Relaxed point defects in TiPt3 (Pm-3m)

Each is one defect in a periodic cell, named by the atoms that it adds and removes. Nearby atoms may have rearranged, and its site needn't be the most stable one. Unless it was free, the lattice is the bulk crystal's, which may come from another functional.

One interstitial H atom (HPt24Ti8), relaxed in r2SCAN with the lattice free:
33
Lattice="7.8657 0.0065 -0.0065 0.0065 7.8657 0.0065 7.8657 7.8788 7.8657" pbc="T T T"
Pt 7.847 1.987 1.94
Pt 3.989 2.052 1.875
Pt 1.959 3.958 1.946
Pt 5.906 3.968 1.941
Pt 3.924 5.925 1.938
Pt 7.843 5.905 1.941
Pt 1.893 7.816 1.881
Pt 5.886 7.888 1.938
H 2.802 9.009 2.79
Ti 3.926 3.976 3.914
Ti 7.846 3.965 3.896
Pt 5.881 5.93 3.903
Pt 9.816 5.932 3.905
Ti 7.835 7.885 3.914
Pt 5.886 9.861 3.911
Ti 3.986 7.825 3.974
Pt 9.759 9.924 3.976
Pt 7.848 5.928 5.871
Pt 11.781 5.936 5.863
Pt 5.881 7.896 5.869
Pt 9.816 7.894 5.867
Pt 7.843 9.858 5.894
Pt 11.789 9.868 5.867
Pt 5.89 11.828 5.878
Pt 9.826 11.84 5.894
Ti 7.846 7.903 7.834
Ti 11.792 7.892 7.817
Pt 9.824 9.859 7.834
Pt 13.772 9.864 7.824
Ti 7.857 11.826 7.845
Ti 11.781 11.838 7.834
Pt 9.826 13.777 7.831
Pt 13.755 13.8 7.836
